Relaxed crystal structures

GeSeCl2 (Pnna), relaxed in r2SCAN+rVV10:
{"group": "Pnna", "cell": {"a": 5.68, "b": 5.368, "c": 15.02}, "sites": [["Ge", "4c", 0.25, 0, 0.1702], ["Se", "4d", -0.0158, 0.25, 0.25], ["Cl", "8e", 0.0241, 0.7192, 0.4127]]}

GeSCl2 (Pnna), relaxed in r2SCAN+rVV10:
{"group": "Pnna", "cell": {"a": 5.54, "b": 5.161, "c": 15.007}, "sites": [["Ge", "4c", 0.25, 0, 0.1731], ["S", "4d", 0.0007, 0.25, 0.25], ["Cl", "8e", 0.015, 0.7218, 0.4097]]}

CaGeF6 (R-3), relaxed in r2SCAN+rVV10:
{"group": "R-3", "cell": {"a": 5.085, "c": 14.264}, "sites": [["Ca", "3a", 0, 0, 0], ["Ge", "3b", 0, 0, 0.5], ["F", "18f", 0.0457, 0.3788, 0.24]]}

GeBrF (Pnma), relaxed in r2SCAN+rVV10:
{"group": "Pnma", "cell": {"a": 9.613, "b": 4.311, "c": 6.812}, "sites": [["Ge", "4c", 0.0735, 0.25, 0.1732], ["Br", "4c", 0.2952, 0.25, -0.0046], ["F", "4c", 0.9635, 0.25, 0.9254]]}

GeBrF (P212121), relaxed in r2SCAN+rVV10:
{"group": "P2_12_12_1", "cell": {"a": 9.798, "b": 4.542, "c": 6.502}, "sites": [["Ge", "4a", 0.0762, 0.3161, 0.4388], ["Br", "4a", 0.2918, 0.2548, 0.2434], ["F", "4a", 0.9624, 0.1944, 0.1805]]}
